Relaxed structures from a DFT study of these cases:
- tricarbonyl(trimethylenemethane)ruthenium adsorbed on a full inhibitor layer of bis(dimethylamino)dimethylsilane (bound by SiMe2(NMe2)2 + H* → SiC4H12N* + C2H7N; 1.9 per nm²) on a disordered RuO2 layer on Ru(0001), with 3.8 OH per nm² (a model of ruthenium's native oxide)
- the reaction O-H* + Ru(tmm)(CO)3 → O-Ru(CO)3(tmm·H)* (Ru(tmm)(CO)3 = tricarbonyl(trimethylenemethane)ruthenium) at a full inhibitor layer of bis(dimethylamino)dimethylsilane (bound by SiMe2(NMe2)2 + H* → SiC4H12N* + C2H7N; 1.9 per nm²) on a disordered RuO2 layer on Ru(0001), with 3.8 OH per nm² (a model of ruthenium's native oxide)
- the reaction [C4H12NSi]* + Ru(tmm)(CO)3 → [C4H12NSi]Ru(tmm)(CO)2* + CO (Ru(tmm)(CO)3 = tricarbonyl(trimethylenemethane)ruthenium) at a full inhibitor layer of bis(dimethylamino)dimethylsilane (bound by SiMe2(NMe2)2 + H* → SiC4H12N* + C2H7N; 1.9 per nm²) on a disordered RuO2 layer on Ru(0001), with 3.8 OH per nm² (a model of ruthenium's native oxide)
- the reaction Ru(tmm)(CO)3 → Ru(tmm)(CO)2* + CO (Ru(tmm)(CO)3 = tricarbonyl(trimethylenemethane)ruthenium) at a full inhibitor layer of bis(dimethylamino)dimethylsilane (bound by SiMe2(NMe2)2 + H* → SiC4H12N* + C2H7N; 1.9 per nm²) on a disordered RuO2 layer on Ru(0001), with 3.8 OH per nm² (a model of ruthenium's native oxide)
- tricarbonyl(trimethylenemethane)ruthenium adsorbed on a full inhibitor layer of bis(dimethylamino)dimethylsilane (bound by SiMe2(NMe2)2 + H* → SiC4H12N* + C2H7N; 1.9 per nm²), less one molecule per cell, on a disordered RuO2 layer on Ru(0001), with 3.8 OH per nm² (a model of ruthenium's native oxide)
- the reaction O-H* + Ru(tmm)(CO)3 → O-Ru(CO)3(tmm·H)* (Ru(tmm)(CO)3 = tricarbonyl(trimethylenemethane)ruthenium) at a full inhibitor layer of bis(dimethylamino)dimethylsilane (bound by SiMe2(NMe2)2 + H* → SiC4H12N* + C2H7N; 1.9 per nm²), less one molecule per cell, on a disordered RuO2 layer on Ru(0001), with 3.8 OH per nm² (a model of ruthenium's native oxide)
- the reaction Ru(tmm)(CO)3 → Ru(tmm)(CO)2* + CO (Ru(tmm)(CO)3 = tricarbonyl(trimethylenemethane)ruthenium) at a full inhibitor layer of bis(dimethylamino)dimethylsilane (bound by SiMe2(NMe2)2 + H* → SiC4H12N* + C2H7N; 1.9 per nm²), less one molecule per cell, on a disordered RuO2 layer on Ru(0001), with 3.8 OH per nm² (a model of ruthenium's native oxide)
- the reaction [C4H12NSi]* + Ru(tmm)(CO)3 → [C4H12NSi]Ru(tmm)(CO)2* + CO (Ru(tmm)(CO)3 = tricarbonyl(trimethylenemethane)ruthenium) at a full inhibitor layer of bis(dimethylamino)dimethylsilane (bound by SiMe2(NMe2)2 + H* → SiC4H12N* + C2H7N; 1.9 per nm²), less one molecule per cell, on a disordered RuO2 layer on Ru(0001), with 3.8 OH per nm² (a model of ruthenium's native oxide)

They can include metastable forms and reference structures, such as a clean host or a free molecule. Learned potentials proposed many of the starting structures, and made any amorphous part.

A slab (C19H45N3O38Ru92Si3, net moment 2.4 μB), relaxed in r2SCAN+rVV10 with the first 25 atoms held:
200
Lattice="13.485 0 0 -6.7425 11.6784 0 0 0 30" pbc="T T F"
Ru 1.348 0.779 6
Ru 4.045 0.779 6
Ru 6.742 0.779 6
Ru 9.439 0.779 6
Ru 12.136 0.779 6
Ru 0 3.114 6
Ru 2.697 3.114 6
Ru 5.394 3.114 6
Ru 8.091 3.114 6
Ru 10.788 3.114 6
Ru -1.349 5.45 6
Ru 1.348 5.45 6
Ru 4.045 5.45 6
Ru 6.742 5.45 6
Ru 9.439 5.45 6
Ru -2.697 7.786 6
Ru 0 7.786 6
Ru 2.697 7.786 6
Ru 5.394 7.786 6
Ru 8.091 7.786 6
Ru -4.046 10.121 6
Ru -1.349 10.121 6
Ru 1.348 10.121 6
Ru 4.045 10.121 6
Ru 6.742 10.121 6
Ru 5.385 1.558 8.029
Ru -1.35 3.903 8.048
Ru 1.335 3.897 8.023
Ru 4.029 3.903 8.04
Ru 9.43 3.885 8.012
Ru -2.683 6.223 8.035
Ru -0.028 6.241 8.035
Ru -4.042 8.547 8.038
Ru -1.35 8.572 8.045
Ru 1.36 8.57 8.039
Ru 6.744 8.557 8.02
Ru -5.378 10.921 8.032
Ru -2.704 10.894 8.04
Ru 0.012 1.542 8.083
Ru 10.797 1.542 8.052
Ru 2.667 1.564 8.071
Ru 8.095 1.551 8.064
Ru 6.742 3.888 8.052
Ru 2.729 6.241 8.051
Ru 5.408 6.213 8.08
Ru 8.076 6.236 8.06
Ru 4.077 8.591 8.073
Ru -0.003 10.891 8.057
Ru 2.709 10.87 8.083
Ru 5.392 10.919 8.062
Ru 1.344 5.532 10.016
Ru 6.684 0.755 10.105
Ru 4.034 0.889 10.113
Ru 5.428 3.077 10.098
Ru 10.71 3.065 10.051
Ru -0.044 3.202 10.087
Ru 2.578 3.171 10.132
Ru 6.769 5.366 10.147
Ru 9.436 5.427 10.057
Ru -2.694 7.747 10.09
Ru -0.017 7.799 10.094
Ru 2.781 7.803 10.112
Ru 8.161 7.784 10.124
Ru 1.25 10.04 10.143
Ru -3.997 10.074 10.102
Ru 6.82 10.256 10.052
Ru 9.457 0.834 10.152
Ru 12.18 0.841 10.199
Ru 8.098 3.047 10.154
Ru -1.32 5.429 10.201
Ru 4.096 5.463 10.167
Ru 5.434 7.713 10.157
Ru -1.3 10.127 10.161
Ru 1.321 0.833 10.274
Ru 4.247 10.076 10.282
O 2.599 10.785 11.387
O 9.465 2.36 11.6
O -0.628 4.268 11.837
O -2.738 9.903 11.795
O 1.196 6.155 11.95
O 6.564 0.675 12.046
O 3.993 1.354 11.991
O 9.485 5.099 11.986
O 2.218 3.515 12.102
O 5.662 7.453 12.072
O 8.442 7.671 12.128
O 2.998 8.03 12.099
O 12.062 1.254 12.159
Ru 6.823 8.965 12.249
O 5.103 10.049 12.229
O 1.335 1.093 12.302
Ru 4.1 3.327 12.317
O 6.816 4.869 12.29
Ru 6.563 11.446 12.34
Ru -3.903 11.538 12.344
O 4.135 5.343 12.411
Ru 6.701 2.585 12.456
Ru -0.281 7.547 12.626
Ru -3.014 8.06 12.617
Ru -2.168 5.487 12.746
Ru 1.678 9.412 12.655
Ru -0.817 10.494 12.78
O -5.392 10.299 12.909
Ru 0.909 4.666 13.15
Ru 8.219 5.901 13.254
Ru 2.632 6.465 13.284
Ru 9.114 2.9 13.539
Ru 5.754 6.052 13.509
O -1.439 8.74 13.546
O 5.26 2.9 13.634
O 10.926 3.732 13.559
O -0.535 5.91 13.745
O -3.417 6.577 13.827
O 1.256 7.873 13.814
O 0.766 10.629 13.77
O -2.468 11.241 13.866
H 7.702 0.867 14.05
Ru 11.906 2.057 14.001
O 10.138 1.458 14.202
O 7.537 1.828 14.18
O 7.132 7.123 14.307
O 12.778 0.221 14.357
O 0.21 3.151 14.36
O 8.369 4.359 14.459
O 2.195 5.051 14.518
O 4.201 7 14.479
H 5.338 11.268 14.582
H 6.582 4.351 15.007
O 5.751 4.868 15.002
H 3.545 2.026 15.43
H 6.661 9.31 15.455
H -5.067 11.168 15.489
Si -2.601 11.332 15.531
H 2.9 9.445 15.56
H -4.362 9.57 15.601
H 5.237 1.871 15.818
H 10.588 4.205 15.873
H -0.6 8.501 15.944
C 4.256 1.439 16.019
Si -0.016 3.443 15.976
C -4.257 10.599 15.957
N 11.888 2.532 16.088
H -1.181 5.655 16.082
Si 4.101 7.326 16.14
H 5.108 9.91 16.096
H 1.797 8.225 16.156
H -2.346 8.591 16.178
H 0.755 10.537 16.218
H 0.554 5.8 16.3
C 2.794 8.645 16.299
C 5.989 9.305 16.325
N -1.35 10.444 16.3
H 9.821 2.715 16.448
H 6.697 0.4 16.52
C 10.717 3.334 16.509
C -0.313 5.182 16.538
C -1.395 9.008 16.507
H 7.502 7.096 16.597
H 11.005 0.716 16.683
H 12.782 0.699 16.675
H 1.469 1.604 16.733
N 5.581 7.974 16.705
C -0.088 11.01 16.732
H 4.255 4.956 16.839
C 11.904 1.297 16.901
C 1.245 2.625 17.044
H 7.318 2.679 16.975
H 2.17 3.203 16.997
H 2.618 5.584 17.023
H -4.416 10.599 17.039
H 4.015 1.582 17.074
C 3.673 5.824 17.149
H 6.519 9.798 17.15
C 6.648 7.184 17.28
H 2.838 9.094 17.294
H 10.848 3.654 17.545
H 7.861 4.363 17.458
H 6.29 6.179 17.497
H -0.442 5.176 17.626
H -1.26 8.771 17.572
C 7.382 3.436 17.75
H 0.052 10.86 17.812
H 11.9 1.555 17.965
H 0.912 2.61 18.085
H 3.855 6.025 18.209
H 6.999 7.642 18.217
H 5.83 1.384 18.475
O 9.314 0.071 18.723
C 6.388 3.46 18.776
C 8.84 1.033 19.124
C 5.919 2.178 19.203
H 7.095 5.338 19.607
Ru 8.036 2.648 19.758
C 6.627 4.389 19.838
C 9.644 3.658 19.956
H 5.25 2.127 20.053
O 10.596 4.287 20.076
H 5.968 4.378 20.697
C 7.884 2.13 21.593
O 7.751 1.82 22.686

A slab (C19H45N3O38Ru92Si3, net moment 2.5 μB), relaxed in r2SCAN+rVV10 with the first 25 atoms held:
200
Lattice="13.485 0 0 -6.7425 11.6784 0 0 0 30" pbc="T T F"
Ru 1.348 0.779 6
Ru 4.045 0.779 6
Ru 6.742 0.779 6
Ru 9.439 0.779 6
Ru 12.136 0.779 6
Ru 0 3.114 6
Ru 2.697 3.114 6
Ru 5.394 3.114 6
Ru 8.091 3.114 6
Ru 10.788 3.114 6
Ru -1.349 5.45 6
Ru 1.348 5.45 6
Ru 4.045 5.45 6
Ru 6.742 5.45 6
Ru 9.439 5.45 6
Ru -2.697 7.786 6
Ru 0 7.786 6
Ru 2.697 7.786 6
Ru 5.394 7.786 6
Ru 8.091 7.786 6
Ru -4.046 10.121 6
Ru -1.349 10.121 6
Ru 1.348 10.121 6
Ru 4.045 10.121 6
Ru 6.742 10.121 6
Ru 5.385 1.558 8.029
Ru -1.35 3.902 8.048
Ru 1.336 3.897 8.022
Ru 4.029 3.905 8.04
Ru 9.43 3.886 8.015
Ru -2.684 6.223 8.037
Ru -0.028 6.24 8.034
Ru 2.729 6.242 8.048
Ru -4.042 8.546 8.038
Ru -1.351 8.571 8.043
Ru 1.359 8.571 8.038
Ru 6.745 8.557 8.022
Ru -5.379 10.922 8.031
Ru -2.705 10.894 8.039
Ru 0.011 1.542 8.084
Ru 10.797 1.542 8.053
Ru 2.666 1.563 8.071
Ru 8.094 1.551 8.065
Ru 6.743 3.887 8.055
Ru 5.409 6.213 8.081
Ru 8.077 6.235 8.063
Ru 4.077 8.592 8.071
Ru -0.002 10.893 8.057
Ru 2.708 10.871 8.083
Ru 5.391 10.922 8.061
Ru 1.346 5.533 10.012
Ru 6.819 10.258 10.049
Ru 6.68 0.759 10.108
Ru 4.033 0.889 10.113
Ru 5.418 3.078 10.1
Ru 10.712 3.064 10.052
Ru -0.04 3.202 10.087
Ru 2.586 3.177 10.127
Ru 9.435 5.424 10.063
Ru -2.694 7.747 10.09
Ru -0.018 7.801 10.092
Ru 2.779 7.808 10.104
Ru 8.163 7.78 10.127
Ru 1.249 10.039 10.146
Ru -3.996 10.072 10.1
Ru 9.454 0.836 10.154
Ru 12.18 0.844 10.201
Ru 8.112 3.052 10.154
Ru -1.317 5.428 10.198
Ru 6.769 5.365 10.15
Ru 4.097 5.465 10.166
Ru 5.434 7.713 10.154
Ru -1.302 10.127 10.154
Ru 1.315 0.836 10.283
Ru 4.247 10.078 10.277
O 2.593 10.794 11.39
O 9.472 2.356 11.612
O -0.615 4.273 11.832
O -2.747 9.895 11.794
O 1.206 6.176 11.939
O 6.525 0.689 12.044
O 3.983 1.354 11.991
O 9.485 5.079 11.996
O 2.227 3.521 12.098
O 5.679 7.441 12.066
O 8.438 7.658 12.134
O 2.987 8.064 12.084
O 12.061 1.262 12.166
Ru 6.828 8.962 12.239
O 5.104 10.043 12.214
O 1.33 1.097 12.308
Ru 4.108 3.313 12.341
O 6.811 4.852 12.311
Ru 6.559 11.45 12.34
Ru -3.91 11.534 12.332
Ru 6.668 2.608 12.45
O 4.14 5.34 12.409
Ru -0.272 7.565 12.623
Ru -3.018 8.053 12.618
Ru -2.158 5.488 12.741
Ru 1.664 9.443 12.67
Ru -0.848 10.502 12.771
O -5.394 10.294 12.9
Ru 0.927 4.682 13.136
Ru 8.221 5.886 13.271
Ru 2.641 6.489 13.268
Ru 9.154 2.92 13.549
Ru 5.755 6.053 13.515
O -1.441 8.74 13.548
O 10.967 3.749 13.594
O 5.244 2.877 13.68
O -0.524 5.923 13.726
O -3.412 6.564 13.822
O 1.267 7.89 13.824
O 0.716 10.648 13.785
O -2.48 11.233 13.872
H 7.732 0.87 13.991
Ru 11.953 2.066 14.025
O 7.577 1.833 14.117
O 10.176 1.501 14.252
O 0.265 3.162 14.348
O 7.14 7.101 14.336
H 3.908 9.892 14.256
O 12.74 0.194 14.35
O 4.206 7.055 14.427
O 8.382 4.347 14.487
O 2.209 5.08 14.506
H 5.234 11.304 14.532
H 6.482 4.306 15.011
O 5.692 4.878 15.017
H 1.825 0.503 15.291
C 3.559 9.693 15.279
H 2.47 9.789 15.292
H -5.013 10.442 15.333
Si -2.67 11.218 15.536
H -2.325 7.78 15.744
H 5.961 1.129 15.831
Si 4.067 7.98 15.827
C -4.508 11.295 15.783
H 4.412 1.927 15.933
H -0.181 8.905 15.878
H 6.19 9.904 15.893
H 3.932 10.474 15.945
Si 0.064 3.526 15.953
H 10.657 4.12 16.006
H -1.278 5.645 15.991
N -1.445 2.509 16.126
H -3.816 8.674 16.053
H 7.432 8.665 16.06
C 4.949 1.02 16.224
H 0.437 5.914 16.26
N -2.05 9.802 16.282
H 1.78 7.39 16.418
C -2.78 8.555 16.373
H 9.978 2.572 16.518
C -0.391 5.241 16.472
C 6.538 9.09 16.528
H -0.102 10.563 16.487
H 13.059 0.716 16.627
C 10.84 3.23 16.602
C -0.642 9.622 16.574
H 2.342 3.53 16.712
N 5.525 8.077 16.702
H 11.297 0.675 16.845
H -4.766 11.328 16.845
O 8.405 0.539 16.898
C 12.194 1.289 16.949
H 1.715 1.891 16.894
H 6.876 6.479 16.922
C 2.752 7.194 16.875
C 1.466 2.943 17.006
H 2.874 6.112 16.951
H 8.123 4.31 17.102
H 4.998 0.976 17.315
H 5.865 3.395 17.358
C 6.025 6.937 17.442
H -2.786 8.186 17.409
H 5.258 6.172 17.548
H 6.832 9.518 17.497
H -0.548 5.231 17.556
H -0.507 9.235 17.593
H 10.968 3.509 17.652
C 8.151 1.241 17.768
H 2.751 7.626 17.878
H 12.304 1.568 18.001
H 1.265 3.147 18.061
C 8.196 4.366 18.184
C 5.98 3.467 18.433
H 6.355 7.242 18.445
H 9.042 4.919 18.576
H 5.088 3.288 19.023
C 6.995 4.32 18.959
Ru 7.806 2.421 19.23
C 9.541 2.239 20.001
C 6.883 1.14 20.314
O 10.601 2.18 20.435
C 7.188 4.25 20.373
H 8.016 4.789 20.815
O 6.301 0.398 20.962
H 6.326 4.096 21.01

A slab (C12H39N3O35Ru91Si3, net moment 2.6 μB), relaxed in r2SCAN+rVV10 with the first 25 atoms held:
183
Lattice="13.485 0 0 -6.7425 11.6784 0 0 0 25" pbc="T T F"
Ru 1.348 0.779 6
Ru 4.045 0.779 6
Ru 6.742 0.779 6
Ru 9.439 0.779 6
Ru 12.136 0.779 6
Ru 0 3.114 6
Ru 2.697 3.114 6
Ru 5.394 3.114 6
Ru 8.091 3.114 6
Ru 10.788 3.114 6
Ru -1.349 5.45 6
Ru 1.348 5.45 6
Ru 4.045 5.45 6
Ru 6.742 5.45 6
Ru 9.439 5.45 6
Ru -2.697 7.786 6
Ru 0 7.786 6
Ru 2.697 7.786 6
Ru 5.394 7.786 6
Ru 8.091 7.786 6
Ru -4.046 10.121 6
Ru -1.349 10.121 6
Ru 1.348 10.121 6
Ru 4.045 10.121 6
Ru 6.742 10.121 6
Ru 5.385 1.558 8.028
Ru -1.349 3.902 8.049
Ru 1.335 3.897 8.022
Ru 4.028 3.905 8.039
Ru 9.43 3.886 8.014
Ru -2.684 6.223 8.037
Ru -0.028 6.24 8.034
Ru 2.729 6.242 8.048
Ru -4.042 8.547 8.039
Ru -1.351 8.571 8.043
Ru 1.359 8.571 8.038
Ru 6.745 8.557 8.021
Ru -5.378 10.921 8.033
Ru -2.706 10.894 8.039
Ru 0.011 1.541 8.085
Ru 10.797 1.541 8.053
Ru 2.665 1.563 8.072
Ru 8.095 1.551 8.064
Ru 6.743 3.887 8.055
Ru 5.408 6.213 8.079
Ru 8.077 6.235 8.062
Ru 4.077 8.592 8.07
Ru -0.002 10.892 8.056
Ru 2.708 10.871 8.084
Ru 5.392 10.922 8.062
Ru 1.346 5.533 10.013
Ru 6.679 0.759 10.104
Ru 4.033 0.889 10.112
Ru 5.416 3.079 10.098
Ru 10.713 3.063 10.051
Ru -0.04 3.202 10.088
Ru 2.586 3.177 10.128
Ru 6.769 5.365 10.148
Ru 9.436 5.423 10.061
Ru -2.693 7.747 10.091
Ru -0.018 7.801 10.092
Ru 2.779 7.807 10.105
Ru 8.164 7.781 10.126
Ru 1.249 10.039 10.145
Ru -3.995 10.072 10.104
Ru 6.819 10.257 10.051
Ru 9.454 0.835 10.154
Ru 12.18 0.843 10.203
Ru 8.113 3.052 10.152
Ru -1.317 5.428 10.2
Ru 4.096 5.465 10.163
Ru 5.434 7.713 10.15
Ru -1.301 10.128 10.154
Ru 1.316 0.834 10.285
Ru 4.247 10.076 10.278
O 2.594 10.792 11.389
O 9.474 2.355 11.613
O -0.62 4.27 11.834
O -2.744 9.899 11.802
O 1.204 6.17 11.941
O 6.519 0.686 12.038
O 3.982 1.355 11.991
O 9.486 5.078 11.994
O 2.225 3.518 12.101
O 5.681 7.441 12.06
O 8.443 7.66 12.132
O 2.989 8.058 12.086
O 12.061 1.259 12.171
Ru 6.831 8.961 12.244
O 5.106 10.04 12.218
O 1.329 1.097 12.311
Ru 4.106 3.31 12.343
O 6.811 4.852 12.3
Ru 6.56 11.447 12.343
Ru -3.908 11.537 12.34
Ru 6.659 2.605 12.439
O 4.138 5.337 12.405
Ru -0.271 7.564 12.623
Ru -3.015 8.054 12.62
Ru -2.161 5.486 12.744
Ru 1.664 9.437 12.665
Ru -0.844 10.502 12.77
O -5.391 10.295 12.906
Ru 0.92 4.679 13.139
Ru 8.219 5.885 13.264
Ru 2.639 6.482 13.268
Ru 9.152 2.908 13.542
Ru 5.755 6.05 13.507
O -1.436 8.743 13.548
O 10.962 3.746 13.601
O 5.25 2.886 13.679
O -0.527 5.924 13.726
O -3.414 6.566 13.824
O 1.269 7.888 13.826
O 0.728 10.651 13.779
O -2.467 11.249 13.882
H 7.729 0.851 13.952
Ru 11.943 2.055 14.029
O 7.578 1.813 14.095
O 10.168 1.486 14.252
O 7.139 7.105 14.323
H 3.977 9.857 14.344
O 12.751 0.191 14.356
O 0.24 3.166 14.361
O 4.209 7.041 14.422
O 8.376 4.34 14.463
O 2.2 5.078 14.509
H 5.261 11.286 14.556
H 6.466 4.313 15.037
O 5.679 4.888 15.013
H 1.835 0.488 15.335
H 2.514 9.728 15.329
C 3.603 9.636 15.353
H -4.947 10.423 15.412
Si -2.621 11.287 15.552
H -2.094 7.88 15.745
C -4.459 11.302 15.833
H 5.979 1.241 15.869
H 4.419 2.021 15.873
Si 4.093 7.903 15.861
H -0.001 9.146 15.9
H 6.243 9.778 15.935
Si 0.008 3.539 15.96
H 10.542 4.024 16.02
H -1.403 5.609 15.98
H -3.632 8.692 16.048
N 12.005 2.486 16.141
H 7.484 8.546 16.149
H 3.963 10.396 16.051
C 4.95 1.13 16.216
H 0.304 5.948 16.224
N -1.931 9.908 16.31
H 1.801 7.296 16.419
C -2.595 8.622 16.377
C -0.495 5.246 16.456
H -0.39 0.727 16.614
H 9.945 2.456 16.581
C 10.779 3.158 16.63
C 6.574 8.97 16.587
C -0.519 9.799 16.619
H -0.037 10.776 16.591
H 2.292 3.562 16.694
N 5.556 7.954 16.734
H 11.339 0.62 16.852
C 12.213 1.266 16.95
H 1.664 1.934 16.944
H 2.894 6.016 16.944
C 2.769 7.098 16.884
H -4.693 11.348 16.9
C 1.418 2.99 17.021
H 6.896 6.349 17.001
H 4.946 1.123 17.31
H -2.59 8.242 17.409
H -0.641 5.247 17.541
C 6.031 6.813 17.494
H 5.256 6.052 17.578
H -0.382 9.371 17.621
H 6.836 9.406 17.562
H 10.917 3.471 17.669
H 2.756 7.515 17.894
H 12.327 1.54 18.003
H 1.233 3.234 18.07
H 6.329 7.123 18.504

A slab (C19H45N3O38Ru92Si3, net moment 1.7 μB), relaxed in r2SCAN+rVV10 with the first 25 atoms held:
200
Lattice="13.485 0 0 -6.7425 11.6784 0 0 0 30" pbc="T T F"
Ru 1.348 0.779 6
Ru 4.045 0.779 6
Ru 6.742 0.779 6
Ru 9.439 0.779 6
Ru 12.136 0.779 6
Ru 0 3.114 6
Ru 2.697 3.114 6
Ru 5.394 3.114 6
Ru 8.091 3.114 6
Ru 10.788 3.114 6
Ru -1.349 5.45 6
Ru 1.348 5.45 6
Ru 4.045 5.45 6
Ru 6.742 5.45 6
Ru 9.439 5.45 6
Ru -2.697 7.786 6
Ru 0 7.786 6
Ru 2.697 7.786 6
Ru 5.394 7.786 6
Ru 8.091 7.786 6
Ru -4.046 10.121 6
Ru -1.349 10.121 6
Ru 1.348 10.121 6
Ru 4.045 10.121 6
Ru 6.742 10.121 6
Ru 10.802 1.54 8.048
Ru 5.382 1.558 8.023
Ru -1.348 3.899 8.045
Ru 1.336 3.899 8.024
Ru 4.026 3.913 8.046
Ru 9.43 3.885 8.004
Ru -2.681 6.224 8.032
Ru -0.021 6.24 8.03
Ru -4.049 8.541 8.045
Ru -1.354 8.567 8.037
Ru 1.36 8.57 8.036
Ru 6.742 8.551 8.03
Ru -5.381 10.921 8.032
Ru -2.71 10.899 8.034
Ru 0.007 1.541 8.08
Ru 2.667 1.567 8.073
Ru 8.093 1.556 8.056
Ru 6.74 3.893 8.062
Ru 2.734 6.245 8.053
Ru 5.409 6.215 8.103
Ru 8.068 6.236 8.068
Ru 4.086 8.585 8.089
Ru 0 10.894 8.051
Ru 2.712 10.871 8.085
Ru 5.397 10.92 8.064
Ru 10.72 3.061 10.039
Ru 9.442 5.424 10.035
Ru 1.348 5.532 10.016
Ru 6.674 0.764 10.09
Ru 9.447 0.826 10.13
Ru 4.029 0.891 10.115
Ru 5.396 3.083 10.097
Ru 8.11 3.065 10.137
Ru -0.035 3.202 10.085
Ru 2.588 3.187 10.124
Ru -2.697 7.741 10.087
Ru -0.021 7.802 10.09
Ru 2.778 7.807 10.115
Ru 1.245 10.037 10.142
Ru -3.992 10.063 10.097
Ru -1.309 10.14 10.123
Ru 6.825 10.243 10.051
Ru 1.322 0.839 10.242
Ru 12.187 0.837 10.212
Ru -1.319 5.428 10.182
Ru 6.761 5.363 10.182
Ru 4.097 5.465 10.185
Ru 5.421 7.701 10.214
Ru 8.162 7.769 10.154
Ru 4.254 10.072 10.274
O 2.598 10.806 11.372
O 9.473 2.37 11.6
O -0.53 4.248 11.831
O -2.815 9.858 11.794
O 9.548 5.062 11.929
O 6.438 0.721 11.996
O 3.96 1.368 12.003
O 1.224 6.166 11.957
O 2.23 3.521 12.106
O 2.983 8.069 12.091
O 12.053 1.207 12.195
O 5.685 7.403 12.182
O 8.423 7.616 12.199
Ru 6.823 8.941 12.248
O 5.109 10.014 12.205
O 1.324 1.072 12.275
Ru -3.908 11.536 12.341
Ru 6.591 2.663 12.419
Ru 4.107 3.3 12.391
O 6.782 4.871 12.382
Ru 6.562 11.413 12.353
O 4.117 5.34 12.483
Ru -0.274 7.55 12.614
Ru -3.013 8.014 12.612
Ru -2.09 5.439 12.72
Ru 1.657 9.47 12.659
Ru -0.899 10.486 12.697
O -5.384 10.27 12.882
Ru 0.959 4.681 13.173
Ru 8.356 5.813 13.263
Ru 2.624 6.525 13.3
O 11.039 3.659 13.441
Ru 9.246 2.762 13.453
O -1.449 8.736 13.515
Ru 5.647 6.007 13.672
H 3.765 9.946 13.749
O 0.646 10.705 13.705
H 7.652 0.79 13.791
O 5.256 2.908 13.75
O -0.507 5.907 13.77
O -3.329 6.497 13.807
O 1.233 7.927 13.816
O -2.452 11.212 13.844
O 7.605 1.768 13.93
Ru 12.018 2.075 14.016
O 10.226 1.467 14.317
O 8.551 4.236 14.298
O 12.91 0.267 14.424
O 0.351 3.118 14.371
O 2.226 5.097 14.537
O 4.143 7.178 14.565
O 7.237 6.833 14.659
H 5.483 11.321 14.7
C 3.363 9.924 14.774
H 2.279 10.064 14.812
O 5.606 4.922 15.125
H 6.406 9.151 15.113
H 3.729 10.83 15.271
H -5.026 10.942 15.356
H -4.328 9.336 15.49
Si -2.576 11.086 15.512
H 3.631 1.773 15.555
H -2.284 4.679 15.671
Si 3.797 8.361 15.696
C -4.241 10.365 15.849
H 5.327 1.57 15.905
H -0.726 8.155 15.86
Si 0.174 3.245 16.015
C 7.729 6.4 15.973
C 4.341 1.151 16.105
N -1.559 2.711 16.062
H 9.972 3.496 16.108
H -0.356 5.653 16.177
H 1.55 7.491 16.175
H -2.463 8.31 16.152
C 6.322 9.327 16.19
H 0.717 10.153 16.152
C 10.983 3.827 16.31
N -1.38 10.121 16.261
O 8.677 7.027 16.353
C -1.484 8.686 16.449
H 6.369 10.411 16.367
H 6.722 0.03 16.519
H 1.067 1.004 16.508
C 7.595 3.193 16.514
O 8.085 2.16 16.648
H 3.709 3.618 16.627
H 3.481 5.351 16.553
H 10.543 1.273 16.724
C 0.241 4.939 16.744
N 5.112 8.754 16.73
H 7.207 8.885 16.652
C -0.101 10.638 16.694
H 12.245 0.755 16.798
H 1.26 5.308 16.756
C 2.373 7.866 16.784
C 11.563 1.588 16.948
Ru 6.728 4.836 16.908
H -4.439 10.35 16.924
C 1.121 1.987 16.976
H 2.167 2.263 17.068
H 4.121 1.219 17.172
C 3.638 4.519 17.233
H 2.003 8.745 17.318
H 11.049 4.135 17.357
H 2.629 7.11 17.526
H -1.328 8.433 17.507
H -0.132 4.909 17.773
H 4.85 6.831 17.832
H 0.048 10.448 17.768
H 2.773 4.431 17.896
H 0.712 1.916 17.988
H 11.613 1.905 17.995
C 4.85 4.705 18.08
C 4.922 9.184 18.102
H 5.234 2.6 18.221
H 4.818 10.279 18.173
C 7.97 5.063 18.253
C 5.371 6.006 18.282
C 5.578 3.586 18.501
H 4.038 8.732 18.549
H 5.789 8.9 18.71
O 8.78 5.231 19.049
H 5.935 6.237 19.179
H 6.219 3.634 19.373
